Relaxed structures: Pt(001) on Al-ended LiAlO2(101) (γ-LiAlO2 structure)

The metal film is strained to fit the substrate, and the learned potential PET-MAD placed it. DFT then relaxed the substrate's upper half and the film's two nearest planes, with the rest of the film rigid.

The substrate's slab alone (36 Al, 36 Li and 72 O atoms), relaxed in r2SCAN+rVV10:
144
Lattice="8.0807 0 0 0 15.4281 0 0 0 30.3076" pbc="T T F"
Li 1.503 2.581 5.5
Li 1.503 7.724 5.5
Li 1.503 12.866 5.5
O 0.414 1.273 6.081
O 0.414 6.416 6.081
O 0.414 11.558 6.081
Li 0.271 4.554 6.254
Li 0.271 9.696 6.254
Li 0.271 14.839 6.254
O 2.056 3.995 6.477
O 2.056 9.138 6.477
O 2.056 14.28 6.477
Li 2.047 0.66 6.793
Li 2.047 5.803 6.793
Li 2.047 10.945 6.793
Li 5.678 4.245 7.146
Li 5.678 9.387 7.146
Li 5.678 14.53 7.146
O 5.776 1.044 7.212
O 5.776 6.187 7.212
O 5.776 11.33 7.212
Al 7.399 1.695 7.369
Al 7.399 6.838 7.369
Al 7.399 11.981 7.369
O 7.33 3.477 7.586
O 7.33 8.62 7.586
O 7.33 13.763 7.586
O 3.009 1.705 7.983
Al 2.741 3.452 7.976
O 3.009 6.848 7.983
Al 2.741 8.595 7.976
O 3.009 11.99 7.983
Al 2.741 13.738 7.976
Al 4.511 0.915 8.41
O 4.24 4.291 8.418
Al 4.511 6.058 8.41
O 4.24 9.434 8.418
Al 4.511 11.2 8.41
O 4.24 14.576 8.418
O 8.052 0.87 8.824
O 8.052 6.012 8.824
O 8.052 11.155 8.824
Al 8.032 4.252 9.026
Al 8.032 9.395 9.026
Al 8.032 14.537 9.026
O 1.565 3.623 9.306
O 1.565 8.765 9.306
O 1.565 13.908 9.306
Li 1.597 1.633 9.478
Li 1.597 6.775 9.478
Li 1.597 11.918 9.478
O 5.033 1.492 9.987
Li 5.18 3.541 9.969
O 5.033 6.635 9.987
Li 5.18 8.683 9.969
O 5.033 11.778 9.987
Li 5.18 13.826 9.969
Li 6.842 0.983 10.406
O 6.989 4.062 10.438
Li 6.842 6.126 10.406
O 6.989 9.204 10.438
Li 6.842 11.268 10.406
O 6.989 14.347 10.438
Li 2.348 4.184 10.96
Li 2.348 9.327 10.96
Li 2.348 14.469 10.96
O 2.381 1.067 11.124
O 2.381 6.21 11.124
O 2.381 11.353 11.124
Al 4.003 1.671 11.402
Al 4.003 6.813 11.402
Al 4.003 11.956 11.402
O 3.99 3.422 11.627
O 3.991 8.565 11.628
O 3.991 13.708 11.627
O 7.775 1.72 11.932
O 7.775 6.863 11.933
O 7.773 12.005 11.932
Al 7.57 3.475 11.978
Al 7.568 8.618 11.98
Al 7.569 13.76 11.978
Al 1.169 0.894 12.403
O 0.973 4.282 12.438
Al 1.169 6.038 12.404
O 0.973 9.425 12.438
Al 1.169 11.18 12.401
O 0.972 14.567 12.437
O 4.702 0.849 12.793
O 4.701 5.992 12.793
O 4.701 11.135 12.794
Al 4.706 4.234 13.012
Al 4.705 9.377 13.012
Al 4.706 14.52 13.012
O 6.343 3.646 13.232
O 6.342 8.79 13.234
O 6.343 13.93 13.233
Li 6.367 1.634 13.307
Li 6.365 6.777 13.311
Li 6.371 11.916 13.311
Li 1.958 3.487 13.903
Li 1.955 8.63 13.905
Li 1.957 13.774 13.9
O 1.732 1.478 13.964
O 1.732 6.624 13.965
O 1.732 11.77 13.958
Li 3.5 0.972 14.426
Li 3.5 6.114 14.424
Li 3.497 11.262 14.419
O 3.715 4.067 14.467
O 3.712 9.213 14.467
O 3.713 14.355 14.465
Li 7.178 3.996 14.929
Li 7.169 9.144 14.94
Li 7.178 14.283 14.929
O 7.158 1.192 14.968
O 7.16 6.327 14.965
O 7.162 11.47 14.972
Al 0.707 1.692 15.401
Al 0.706 6.833 15.402
Al 0.713 11.977 15.399
O 0.779 3.441 15.572
O 0.77 8.582 15.579
O 0.776 13.726 15.573
O 4.497 1.723 15.89
O 4.502 6.865 15.88
O 4.495 12.012 15.884
Al 5.865 0.765 15.991
Al 5.865 5.905 15.989
Al 5.86 11.052 15.987
Al 4.283 3.447 16.065
Al 4.283 8.587 16.064
Al 4.282 13.736 16.063
O 5.838 4.247 16.302
O 5.841 9.39 16.297
O 5.839 14.533 16.3
Al 1.645 4.393 16.728
Al 1.647 9.53 16.73
Al 1.644 14.681 16.727
O 1.089 0.832 16.83
O 1.088 5.972 16.831
O 1.129 11.121 16.82
O 3.118 3.832 17.26
O 3.117 8.956 17.26
O 3.118 14.122 17.257

The substrate's slab alone (36 Al, 36 Li and 72 O atoms), relaxed in r2SCAN+rVV10:
144
Lattice="8.0807 0 0 0 15.4281 0 0 0 30.3076" pbc="T T F"
Li 1.503 2.581 5.5
Li 1.503 7.724 5.5
Li 1.503 12.866 5.5
O 0.414 1.273 6.081
O 0.414 6.416 6.081
O 0.414 11.558 6.081
Li 0.271 4.554 6.254
Li 0.271 9.696 6.254
Li 0.271 14.839 6.254
O 2.056 3.995 6.477
O 2.056 9.138 6.477
O 2.056 14.28 6.477
Li 2.047 0.66 6.793
Li 2.047 5.803 6.793
Li 2.047 10.945 6.793
Li 5.678 4.245 7.146
Li 5.678 9.387 7.146
Li 5.678 14.53 7.146
O 5.776 1.044 7.212
O 5.776 6.187 7.212
O 5.776 11.33 7.212
Al 7.399 1.695 7.369
Al 7.399 6.838 7.369
Al 7.399 11.981 7.369
O 7.33 3.477 7.586
O 7.33 8.62 7.586
O 7.33 13.763 7.586
O 3.009 1.705 7.983
Al 2.741 3.452 7.976
O 3.009 6.848 7.983
Al 2.741 8.595 7.976
O 3.009 11.99 7.983
Al 2.741 13.738 7.976
Al 4.511 0.915 8.41
O 4.24 4.291 8.418
Al 4.511 6.058 8.41
O 4.24 9.434 8.418
Al 4.511 11.2 8.41
O 4.24 14.576 8.418
O 8.052 0.87 8.824
O 8.052 6.012 8.824
O 8.052 11.155 8.824
Al 8.032 4.252 9.026
Al 8.032 9.395 9.026
Al 8.032 14.537 9.026
O 1.565 3.623 9.306
O 1.565 8.765 9.306
O 1.565 13.908 9.306
Li 1.597 1.633 9.478
Li 1.597 6.775 9.478
Li 1.597 11.918 9.478
O 5.033 1.492 9.987
Li 5.18 3.541 9.969
O 5.033 6.635 9.987
Li 5.18 8.683 9.969
O 5.033 11.778 9.987
Li 5.18 13.826 9.969
Li 6.842 0.983 10.406
O 6.989 4.062 10.438
Li 6.842 6.126 10.406
O 6.989 9.204 10.438
Li 6.842 11.268 10.406
O 6.989 14.347 10.438
Li 2.348 4.184 10.96
Li 2.348 9.327 10.96
Li 2.348 14.469 10.96
O 2.381 1.067 11.124
O 2.381 6.21 11.124
O 2.381 11.353 11.124
Al 4.003 1.671 11.402
Al 4.003 6.813 11.402
Al 4.003 11.956 11.402
O 3.99 3.423 11.621
O 3.99 8.565 11.621
O 3.99 13.708 11.621
O 7.775 1.719 11.936
O 7.775 6.862 11.936
O 7.775 12.005 11.936
Al 7.569 3.478 11.98
Al 7.569 8.621 11.98
Al 7.569 13.764 11.98
Al 1.17 0.891 12.404
O 0.979 4.278 12.426
Al 1.17 6.033 12.404
O 0.979 9.421 12.426
Al 1.17 11.176 12.404
O 0.979 14.564 12.426
O 4.696 0.849 12.797
O 4.696 5.992 12.797
O 4.696 11.134 12.797
Al 4.698 4.231 13.009
Al 4.698 9.374 13.009
Al 4.698 14.517 13.009
O 6.336 3.651 13.226
O 6.336 8.793 13.226
O 6.336 13.936 13.226
Li 6.371 1.617 13.283
Li 6.371 6.76 13.283
Li 6.371 11.902 13.283
Li 1.936 3.502 13.913
Li 1.936 8.645 13.913
Li 1.936 13.787 13.913
O 1.721 1.462 13.975
O 1.721 6.604 13.975
O 1.721 11.747 13.975
Li 3.493 0.965 14.426
Li 3.493 6.108 14.426
Li 3.493 11.251 14.426
O 3.705 4.057 14.46
O 3.705 9.2 14.46
O 3.705 14.342 14.46
O 7.117 1.447 15.026
Li 7.044 3.547 15.017
O 7.117 6.589 15.026
Li 7.044 8.689 15.017
O 7.117 11.732 15.026
Li 7.044 13.832 15.017
Al 0.731 1.701 15.426
Al 0.731 6.844 15.426
Al 0.731 11.987 15.426
O 0.802 3.452 15.581
O 0.802 8.595 15.581
O 0.802 13.737 15.581
O 4.474 1.71 15.897
O 4.474 6.853 15.897
O 4.474 11.996 15.897
Al 5.866 0.767 15.96
Al 5.866 5.91 15.96
Al 5.866 11.052 15.96
Al 4.266 3.441 16.061
Al 4.266 8.583 16.061
Al 4.266 13.726 16.061
O 5.831 4.25 16.265
O 5.831 9.393 16.265
O 5.831 14.535 16.265
Al 1.644 4.402 16.745
Al 1.644 9.545 16.745
Al 1.644 14.688 16.745
O 1.067 0.831 16.854
O 1.067 5.973 16.854
O 1.067 11.116 16.854
O 3.125 3.85 17.269
O 3.125 8.993 17.269
O 3.125 14.135 17.269

The strained film alone (64 Pt atoms), relaxed in r2SCAN+rVV10:
64
Lattice="8.0807 0 0 0 15.4281 0 0 0 30.3076" pbc="T T F"
Pt 0.857 1.608 19.658
Pt 4.897 1.608 19.658
Pt 2.877 3.537 19.658
Pt 6.917 3.537 19.658
Pt 0.857 5.465 19.658
Pt 4.897 5.465 19.658
Pt 2.877 7.394 19.658
Pt 6.917 7.394 19.658
Pt 0.857 9.322 19.658
Pt 4.897 9.322 19.658
Pt 2.877 11.251 19.658
Pt 6.917 11.251 19.658
Pt 0.857 13.179 19.658
Pt 4.897 13.179 19.658
Pt 2.877 15.108 19.658
Pt 6.917 15.108 19.658
Pt 2.879 1.609 21.553
Pt 6.919 1.609 21.553
Pt 0.859 3.538 21.553
Pt 4.899 3.538 21.553
Pt 2.879 5.466 21.553
Pt 6.919 5.466 21.553
Pt 0.859 7.395 21.553
Pt 4.899 7.395 21.553
Pt 2.879 9.324 21.553
Pt 6.919 9.324 21.553
Pt 0.859 11.252 21.553
Pt 4.899 11.252 21.553
Pt 2.879 13.181 21.553
Pt 6.919 13.181 21.553
Pt 0.859 15.109 21.553
Pt 4.899 15.109 21.553
Pt 0.862 1.612 23.468
Pt 4.902 1.612 23.468
Pt 2.882 3.541 23.468
Pt 6.922 3.541 23.468
Pt 0.862 5.469 23.468
Pt 4.902 5.469 23.468
Pt 2.882 7.398 23.468
Pt 6.922 7.398 23.468
Pt 0.862 9.326 23.468
Pt 4.902 9.326 23.468
Pt 2.882 11.255 23.468
Pt 6.922 11.255 23.468
Pt 0.862 13.183 23.468
Pt 4.902 13.183 23.468
Pt 2.882 15.112 23.468
Pt 6.922 15.112 23.468
Pt 2.882 1.612 25.43
Pt 6.922 1.612 25.43
Pt 0.862 3.541 25.43
Pt 4.902 3.541 25.43
Pt 2.882 5.469 25.43
Pt 6.922 5.469 25.43
Pt 0.862 7.398 25.43
Pt 4.902 7.398 25.43
Pt 2.882 9.326 25.43
Pt 6.922 9.326 25.43
Pt 0.862 11.255 25.43
Pt 4.902 11.255 25.43
Pt 2.882 13.183 25.43
Pt 6.922 13.183 25.43
Pt 0.862 15.112 25.43
Pt 4.902 15.112 25.43
